Relaxed crystal structures

MnVO4 (I-4m2), relaxed in r2SCAN+U:
{"group": "I-4m2", "cell": {"a": 3.795, "c": 8.906}, "sites": [["Mn", "2a", 0, 0, 0], ["V", "2c", 0, 0.5, 0.25], ["O", "4e", 0, 0, 0.2147], ["O", "4f", 0, 0.5, 0.0422]]}

MnVO4 (Pc), relaxed in r2SCAN+U:
{"group": "Pc", "cell": {"a": 4.818, "b": 4.45, "c": 5.653, "beta": 93.3}, "sites": [["Mn", "2a", 0, 0.243, 0], ["V", "2a", 0.4968, 0.2455, 0.6546], ["O", "2a", 0.1895, 0.0238, 0.7177], ["O", "2a", 0.3381, 0.4908, 0.971], ["O", "2a", 0.6565, 0.0017, 0.9714], ["O", "2a", 0.8077, 0.4576, 0.7518]]}

MnV2O6 (P42/mnm), relaxed in r2SCAN+U:
{"group": "P4_2/mnm", "cell": {"a": 4.442, "c": 8.812}, "sites": [["Mn", "2a", 0, 0, 0], ["V", "4e", 0, 0, 0.3339], ["O", "4f", 0.304, 0.304, 0], ["O", "8j", 0.3028, 0.3028, 0.3354]]}
